Relaxed point defects in InGa7Sb8 (F-43m)

Each is one defect in a periodic cell, named by the atoms that it adds and removes. Nearby atoms may have rearranged, and its site needn't be the most stable one. Unless it was free, the lattice is the bulk crystal's, which may come from another functional.

One interstitial H atom (Ga7HInSb8), relaxed in r2SCAN+rVV10 with the lattice free:
17
Lattice="6.1977 6.1978 0 0.0214 -6.2192 6.1925 12.4363 12.3547 -12.4253" pbc="T T T"
In 12.469 6.161 -6.148
H 14.948 9.88 -5.083
Sb 10.822 7.808 -4.61
Sb 7.499 4.933 -4.468
Ga 6.15 3.116 -3.051
Ga 9.316 6.282 -3.051
Sb 10.869 4.591 -1.658
Sb 14.04 7.761 -1.658
Ga 12.444 6.186 -0.218
Ga 3.368 2.867 -0.019
Ga 9.35 3.082 -0.031
Sb 4.842 1.392 1.594
Sb 7.855 4.577 1.586
Ga 0.068 -3.094 3.106
Ga 3.131 -0.032 3.106
Sb 1.635 -4.584 4.668
Sb 4.621 -1.598 4.668

One interstitial Be atom (BeGa28In4Sb32), relaxed in r2SCAN+rVV10 with the lattice free:
65
Lattice="0 0 -12.3737 12.3737 0 0 12.3737 -12.3737 -12.3737" pbc="T T T"
Sb 17.034 -10.848 -23.173
Sb 10.768 -10.762 -23.129
Ga 15.467 -12.371 -21.641
Ga 12.376 -9.281 -21.641
Ga 18.557 -9.281 -21.641
Sb 20.165 -10.762 -20.152
Sb 10.768 -7.799 -20.152
Sb 13.9 -10.848 -20.108
Ga 15.467 -9.281 -18.628
Ga 9.28 -9.281 -18.544
Sb 23.186 -10.848 -17.021
Sb 7.747 -7.714 -17.021
Sb 16.948 -10.762 -16.935
Sb 13.985 -7.799 -16.935
Sb 10.768 -4.582 -16.935
Ga 21.653 -12.371 -15.454
Ga 12.292 -9.281 -15.454
Be 15.467 -9.281 -15.454
Ga 18.641 -9.281 -15.454
Ga 9.28 -6.19 -15.454
Ga 15.467 -6.106 -15.454
Ga 6.184 -3.094 -15.454
Ga 12.376 -3.094 -15.454
Sb 13.985 -10.762 -13.972
Sb 16.948 -7.799 -13.972
Sb 7.791 -4.582 -13.972
Sb 10.768 -1.605 -13.972
Sb 20.121 -10.848 -13.887
Sb 10.812 -7.714 -13.887
Sb 13.9 -4.626 -13.887
Sb 4.66 -1.561 -13.887
Ga 9.28 -9.281 -12.363
Ga 12.367 -6.181 -12.354
Ga 3.093 -3.094 -12.363
Ga 6.193 -0.007 -12.354
Ga 15.467 -9.281 -12.279
In 6.218 -6.156 -12.329
Ga 9.28 -3.094 -12.35
In 12.342 -0.032 -12.329
Sb 20.165 -7.799 -10.755
Sb 13.9 -7.714 -10.799
Sb 10.827 -4.641 -10.814
Sb 16.948 -4.582 -10.755
Sb 1.611 -1.605 -10.755
Sb 7.732 -1.547 -10.814
Ga 9.28 -6.177 -9.267
Ga 15.467 -6.19 -9.267
Ga 6.197 -3.094 -9.267
Ga 12.363 -3.094 -9.267
Ga 9.28 -0.011 -9.267
Sb 13.985 -4.582 -7.778
Sb 4.575 -1.605 -7.778
Sb 17.034 -7.714 -7.734
Sb 7.732 -4.641 -7.72
Sb 10.827 -1.547 -7.72
Ga 6.193 -6.181 -6.18
In 12.342 -6.156 -6.205
Ga 3.093 -3.094 -6.171
Ga 9.28 -3.094 -6.184
In 6.218 -0.032 -6.205
Ga 12.367 -0.007 -6.18
Sb 4.66 -4.626 -4.647
Sb 7.791 -1.605 -4.562
Sb 13.9 -1.561 -4.647
Ga 3.093 -0.081 -3.08

One interstitial Ag atom (AgGa28In4Sb32), relaxed in r2SCAN+rVV10 with the lattice free:
65
Lattice="0.0087 0.0087 -12.371 12.371 -0.0087 -0.0087 12.3883 -12.371 -12.371" pbc="T T T"
Ga 18.598 -12.361 -24.736
Ga 21.662 -12.367 -21.671
Sb 20.176 -10.773 -20.17
Sb 13.94 -10.822 -20.142
Ga 9.289 -9.258 -18.569
Ga 15.539 -9.223 -18.611
Ag 13.909 -10.854 -17.046
Sb 17.009 -10.772 -16.964
Sb 23.183 -10.831 -17.022
Sb 13.99 -7.753 -16.964
Sb 7.749 -7.72 -17.015
Ga 18.593 -9.266 -15.457
Ga 9.285 -6.172 -15.473
Ga 15.497 -6.17 -15.457
Ga 6.21 -3.098 -15.473
Ga 12.377 -3.103 -15.458
Ga 12.343 -9.223 -15.415
Sb 16.975 -7.787 -13.979
Sb 7.798 -4.584 -13.975
Sb 10.772 -1.61 -13.981
Sb 13.99 -10.772 -13.945
Sb 20.12 -10.832 -13.921
Sb 10.806 -7.694 -13.886
Sb 13.93 -4.642 -13.921
Sb 4.689 -1.577 -13.886
Ga 15.497 -9.266 -12.361
Ga 21.656 -9.29 -12.373
In 6.202 -6.181 -12.372
Ga 12.393 -6.173 -12.365
Ga 9.287 -3.096 -12.37
Ga 15.472 -3.106 -12.373
In 12.364 -0.018 -12.379
Sb 17.033 -10.832 -10.834
Sb 23.155 -10.782 -10.787
Sb 7.798 -7.783 -10.776
Sb 13.93 -7.729 -10.834
Sb 4.599 -4.584 -10.776
Sb 10.835 -4.643 -10.835
Sb 13.98 -1.607 -10.787
Sb 7.74 -1.547 -10.835
Ga 12.377 -9.266 -9.295
Ga 18.581 -9.29 -9.298
Ga 9.287 -6.178 -9.288
Ga 15.472 -6.181 -9.298
Ga 6.205 -3.096 -9.288
Ga 12.387 -3.109 -9.3
Ga 3.116 -0.006 -9.295
Sb 10.772 -7.789 -7.802
Sb 17.06 -7.702 -7.777
Sb 13.98 -4.595 -7.799
Sb 4.594 -1.61 -7.802
Sb 10.797 -1.586 -7.778
Sb 7.74 -4.643 -7.739
Ga 12.323 -0.06 -6.252
Ga 6.21 -6.173 -6.182
In 12.364 -6.187 -6.21
Ga 3.116 -3.103 -6.198
Ga 9.274 -3.109 -6.188
In 6.196 -0.018 -6.21
Sb 13.923 -1.588 -4.651
Sb 4.653 -4.642 -4.645
Sb 10.776 -4.595 -4.594
Sb 7.788 -1.607 -4.594
Ga 9.271 -0.015 -3.087
Ga 3.151 -0.048 -3.044

One interstitial F atom (FGa28In4Sb32), relaxed in r2SCAN+rVV10 with the lattice free:
65
Lattice="-0.0037 0.0037 -12.3199 12.316 0.0205 0.0037 12.2919 -12.2919 -12.3126" pbc="T T T"
Sb 16.889 -10.732 -23.059
Sb 23.017 -10.703 -22.896
Ga 12.289 -9.186 -21.495
Sb 13.821 -10.753 -19.991
Sb 19.991 -10.674 -20.037
Ga 24.574 -12.26 -18.459
Ga 15.375 -9.202 -18.491
Ga 21.518 -9.205 -18.463
In 12.297 -6.133 -18.456
Ga 18.44 -6.127 -18.469
Sb 16.83 -10.691 -16.877
Sb 23.045 -10.732 -16.918
Sb 13.887 -7.741 -16.877
Sb 19.975 -7.662 -16.917
Sb 16.9 -4.586 -16.928
Ga 21.506 -12.264 -15.363
Ga 12.261 -9.213 -15.367
Ga 18.401 -9.188 -15.39
Ga 9.185 -6.108 -15.393
Ga 15.358 -6.127 -15.396
Ga 12.283 -3.059 -15.384
Sb 19.878 -10.776 -13.873
Sb 13.89 -10.687 -13.892
Sb 16.847 -7.688 -13.878
Sb 10.773 -7.585 -13.877
Sb 7.685 -4.554 -13.882
Sb 10.684 -1.597 -13.895
Sb 4.585 -1.539 -13.851
Sb 13.832 -4.587 -13.847
F 22.97 -10.656 -13.712
Ga 21.802 -9.489 -12.578
In 24.52 -12.207 -12.342
Ga 15.373 -9.208 -12.304
Ga 12.288 -6.098 -12.296
Ga 9.206 -3.08 -12.308
Ga 15.372 -3.058 -12.309
Ga 6.096 0.005 -12.3
In 18.5 -6.186 -12.241
Sb 20.17 -7.857 -10.823
Sb 13.811 -7.674 -10.768
Sb 7.671 -1.518 -10.771
Sb 13.863 -1.549 -10.756
Sb 10.733 -4.6 -10.742
Sb 16.864 -4.55 -10.716
Ga 18.483 -9.159 -9.274
Ga 9.156 -6.19 -9.278
Ga 15.36 -6.135 -9.233
Ga 6.132 -3.067 -9.236
Ga 12.294 -3.04 -9.246
Ga 3.038 -0.001 -9.249
Ga 9.187 0 -9.178
Sb 10.675 -7.702 -7.721
Sb 16.918 -7.666 -7.704
Sb 7.663 -4.626 -7.708
Sb 13.874 -4.535 -7.743
Sb 4.532 -1.581 -7.747
Sb 10.754 -1.531 -7.675
Ga 9.203 -3.085 -6.175
Ga 15.363 -3.049 -6.147
In 6.134 -0.007 -6.14
Sb 10.693 -4.541 -4.561
Sb 7.742 -1.598 -4.561
Sb 13.823 -1.51 -4.602
Ga 6.128 -3.068 -3.08
Ga 3.06 0.006 -3.068

One interstitial Na atom (Ga28In4NaSb32), relaxed in r2SCAN+rVV10 with the lattice free:
65
Lattice="0.003 0.003 -12.3777 12.3777 0.003 -0.003 12.3777 -12.3717 -12.3777" pbc="T T T"
In 12.392 -12.36 -24.745
Sb 17.019 -10.827 -23.21
Sb 23.152 -10.774 -23.155
Ga 18.559 -9.28 -21.663
Sb 13.975 -10.778 -20.165
Sb 20.166 -10.77 -20.173
Sb 10.774 -7.79 -20.165
Sb 17.019 -7.733 -20.115
Ga 12.461 -12.291 -18.651
In 18.555 -12.36 -18.583
Ga 15.487 -9.266 -18.558
Ga 21.647 -9.27 -18.574
In 12.392 -6.197 -18.583
Ga 18.55 -6.202 -18.558
Sb 10.829 -10.797 -17.019
Sb 16.962 -10.777 -16.964
Sb 13.975 -7.79 -16.964
Sb 20.105 -7.735 -17.021
Sb 10.773 -4.634 -16.963
Sb 17.017 -4.647 -17.021
Ga 12.381 -9.273 -15.459
Ga 18.55 -9.269 -15.481
Ga 9.266 -6.21 -15.456
Ga 15.484 -6.203 -15.481
Ga 6.168 -3.112 -15.456
Ga 21.575 -12.305 -15.391
Ga 12.448 -3.177 -15.391
Sb 13.98 -10.773 -13.978
Sb 16.962 -7.791 -13.972
Sb 7.786 -4.592 -13.976
Sb 20.059 -10.784 -13.875
Sb 10.828 -7.738 -13.917
Sb 13.969 -4.693 -13.875
Sb 10.773 -1.605 -13.934
Sb 4.64 -1.55 -13.917
Ga 9.288 -9.272 -12.362
Ga 15.469 -9.283 -12.372
Ga 12.365 -6.205 -12.363
In 18.564 -6.188 -12.38
Ga 3.106 -3.09 -12.362
Ga 9.266 -3.112 -12.358
Ga 6.172 -0.013 -12.363
Sb 20.157 -7.791 -10.777
Sb 13.922 -7.736 -10.832
Sb 10.828 -4.651 -10.83
Sb 16.962 -4.596 -10.777
Sb 13.975 -1.604 -10.778
Sb 7.727 -1.55 -10.83
Ga 12.364 -9.269 -9.299
Ga 9.288 -6.206 -9.296
Ga 15.469 -6.196 -9.285
Ga 6.172 -3.09 -9.296
Ga 12.381 -3.109 -9.295
Ga 3.109 -0.013 -9.299
Ga 9.269 0.003 -9.295
Sb 7.681 -4.696 -7.781
Sb 13.98 -4.59 -7.795
Sb 4.584 -1.607 -7.788
Sb 10.829 -1.549 -7.771
Ga 9.197 -3.18 -6.26
Ga 15.479 -3.109 -6.196
Na 10.838 -1.539 -4.654
Sb 1.578 -1.552 -4.641
Sb 7.74 -1.608 -4.585
Ga 3.102 0 -3.082

One interstitial B atom (BGa28In4Sb32), relaxed in r2SCAN+rVV10 with the lattice free:
65
Lattice="0 -0.006 12.3035 0 -12.3035 0.006 12.5384 -12.2975 -12.2975" pbc="T T T"
Sb 10.924 -10.744 -10.629
Ga 12.536 -15.388 -9.223
Sb 10.924 -20.032 -7.816
Sb 10.958 -13.859 -7.694
Sb 7.862 -10.709 -7.709
Ga 9.518 -21.572 -6.232
In 12.477 -18.409 -6.201
Ga 9.353 -15.356 -6.167
Ga 6.257 -6.19 -6.123
In 6.212 -12.171 -6.006
Sb 8.124 -19.879 -4.731
Sb 11.009 -23.102 -4.627
Sb 10.924 -16.794 -4.579
Sb 4.699 -4.639 -4.601
Sb 7.862 -13.874 -4.544
Ga 12.516 -21.543 -3.068
Ga 6.257 -15.391 -3.071
Ga 9.518 -12.403 -3.103
B 5.119 -9.239 -3.074
Ga 7.087 -9.239 -3.074
Ga 9.518 -18.379 -3.039
Sb 7.862 -16.908 -1.598
Sb 10.924 -13.988 -1.563
Sb 4.324 -7.803 -1.638
Sb 11.009 -19.984 -1.509
Sb 4.699 -13.84 -1.546
Sb 1.541 -4.583 -1.51
Sb 8.124 -10.903 -1.41
In 6.212 -6.307 -0.142
Ga 3.159 -15.388 0.012
Ga 9.353 -15.426 0.025
Ga 6.257 -12.288 -0.025
Ga 0 -6.14 0.025
Ga 9.518 -21.514 0.096
In 12.477 -12.373 0.06
Ga 2.982 -9.305 0.085
Sb 7.803 -13.846 1.533
Sb 4.699 -10.767 1.527
Sb 4.682 -4.627 1.539
Sb 10.958 -16.923 1.552
Sb 7.862 -7.769 1.561
Sb 1.541 -7.675 1.583
Sb 1.641 -1.617 1.602
Ga 9.353 -18.45 3.049
Ga 6.254 -15.394 3.081
Ga 3.159 -12.325 3.075
Ga 9.353 -12.338 3.113
Ga 0.011 -9.242 3.078
Ga 6.257 -9.242 3.078
Ga 3.159 -6.16 3.081
Sb 1.641 -4.564 4.548
Sb 7.803 -16.942 4.629
Sb 4.682 -13.857 4.617
Sb 1.541 -10.809 4.573
Sb 4.699 -7.718 4.629
Ga 2.982 -9.179 6.071
Ga 0 -0.041 6.125
Ga 3.159 -15.4 6.15
Sb 1.516 -7.72 7.704
Sb 1.541 -1.598 7.66
Sb 4.324 -10.681 7.793
Ga 2.982 -6.087 9.164
Ga 0.011 -3.093 9.227
Ga 2.982 -12.404 9.296
Sb 1.516 -10.771 10.755

One interstitial C atom (CGa28In4Sb32, net moment 0.5 μB), relaxed in r2SCAN+rVV10 with the lattice free:
65
Lattice="0 -0.0378 12.2859 0.0001 -12.2859 0.0378 12.5281 -12.248 -12.2481" pbc="T T T"
In 12.474 -12.318 -12.177
Sb 10.946 -16.864 -10.682
Sb 10.904 -10.701 -10.579
Ga 12.527 -15.339 -9.157
Sb 10.904 -19.976 -7.735
Sb 7.853 -10.666 -7.651
Sb 10.946 -13.814 -7.632
Ga 9.504 -21.511 -6.14
In 12.474 -18.359 -6.137
Ga 9.345 -15.311 -6.105
Ga 6.253 -6.154 -6.094
In 6.209 -12.094 -5.912
Sb 8.074 -19.849 -4.647
Sb 4.693 -4.611 -4.576
Sb 10.996 -23.048 -4.542
Sb 10.904 -16.761 -4.52
Sb 7.853 -13.833 -4.484
Ga 12.521 -21.501 -2.995
Ga 9.504 -18.356 -2.985
Ga 6.255 -15.358 -3.014
Ga 9.504 -12.359 -3.043
C 5.095 -9.215 -3.033
Ga 6.979 -9.215 -3.033
Sb 4.316 -7.848 -1.666
Sb 7.853 -16.883 -1.544
Sb 10.904 -13.954 -1.508
Sb 4.693 -13.819 -1.489
Sb 1.536 -4.576 -1.49
Sb 10.996 -19.954 -1.448
Sb 8.074 -10.867 -1.381
In 6.209 -6.335 -0.153
Ga 6.253 -12.275 0.028
Ga 0.002 -6.132 0.05
Ga 9.504 -21.49 0.149
Ga 3.156 -15.373 0.062
Ga 9.345 -15.404 0.077
Ga 3.002 -9.287 0.117
Sb 4.678 -4.642 1.54
Sb 7.795 -13.832 1.584
Sb 4.693 -10.758 1.571
Sb 7.853 -7.764 1.585
Sb 1.536 -7.672 1.606
Sb 1.644 -1.621 1.621
Ga 9.345 -18.429 3.101
Ga 6.244 -15.377 3.129
Ga 3.156 -12.309 3.125
Ga 0.005 -9.234 3.11
Ga 6.255 -9.234 3.11
Ga 3.156 -6.158 3.095
Ga 9.345 -12.325 3.157
Sb 1.536 -10.796 4.614
Sb 4.693 -7.709 4.649
Sb 1.644 -4.561 4.561
Sb 7.795 -16.921 4.674
Sb 4.678 -13.825 4.68
Ga 3.002 -9.181 6.103
Ga 0.002 -0.049 6.133
Ga 3.156 -15.38 6.196
Sb 1.519 -7.719 7.72
Sb 1.536 -1.606 7.672
Sb 4.316 -10.62 7.886
Ga 3.002 -6.103 9.181
Ga 0.005 -3.11 9.234
Ga 3.002 -12.402 9.325
Sb 1.519 -10.786 10.786

One interstitial N atom (Ga28In4NSb32), relaxed in r2SCAN+rVV10 with the lattice free:
65
Lattice="0.0842 -0.0026 -12.2952 12.2952 -0.0026 -0.0842 12.3819 -12.5101 -12.3819" pbc="T T T"
Sb 17.075 -10.996 -23.145
Ga 15.511 -12.502 -21.604
Sb 20.196 -10.882 -20.202
Sb 13.954 -10.965 -20.085
Sb 17.054 -7.842 -20.114
Sb 10.928 -7.848 -20.028
Ga 15.59 -9.488 -18.613
Ga 18.576 -6.285 -18.582
Ga 9.373 -9.373 -18.521
In 12.609 -6.288 -18.34
Sb 23.139 -10.996 -17.082
Sb 20.108 -7.842 -17.06
Sb 17.016 -11.025 -17.022
Sb 10.852 -4.677 -16.905
Sb 14.118 -8.202 -16.825
Ga 18.607 -9.488 -15.596
Ga 21.598 -12.502 -15.517
Ga 12.325 -9.508 -15.389
Ga 9.325 -6.271 -15.435
Ga 15.439 -5.603 -15.445
N 15.316 -7.45 -15.322
Sb 16.819 -8.202 -14.125
Sb 20.079 -10.965 -13.96
Sb 7.798 -4.678 -13.965
Sb 13.936 -11.008 -13.942
Sb 10.856 -7.837 -13.913
Sb 10.716 -1.624 -13.927
Sb 13.798 -4.473 -13.804
In 18.334 -6.288 -12.615
Ga 9.29 -9.361 -12.362
Ga 12.38 -6.273 -12.386
Ga 15.383 -9.508 -12.331
Ga 9.265 -3.181 -12.341
Ga 6.24 -0.005 -12.329
In 12.312 -0.048 -12.318
Ga 3.167 -3.018 -12.242
Sb 13.907 -7.837 -10.862
Sb 20.022 -7.848 -10.934
Sb 16.899 -4.677 -10.858
Sb 23.051 -10.875 -10.846
Sb 10.826 -4.736 -10.832
Sb 7.758 -1.588 -10.814
Sb 13.921 -1.624 -10.722
Ga 18.514 -9.373 -9.379
Ga 12.356 -9.361 -9.296
Ga 9.279 -6.28 -9.285
Ga 15.429 -6.271 -9.331
Ga 6.223 -3.174 -9.306
Ga 12.335 -3.181 -9.271
Ga 9.284 -0.012 -9.29
Sb 13.959 -4.678 -7.804
Sb 4.636 -1.641 -7.832
Sb 10.808 -1.588 -7.764
Sb 7.737 -4.722 -7.743
In 6.258 -0.054 -6.264
Ga 9.3 -3.174 -6.229
Ga 3.107 -3.049 -6.224
Ga 12.323 -0.005 -6.246
Sb 4.733 -4.546 -4.739
Sb 13.851 -1.558 -4.721
Sb 7.826 -1.641 -4.642
Ga 12.236 -3.018 -3.173
Ga 6.218 -3.049 -3.113
Ga 3.089 -0.019 -3.095
Sb 4.631 -1.555 -1.562
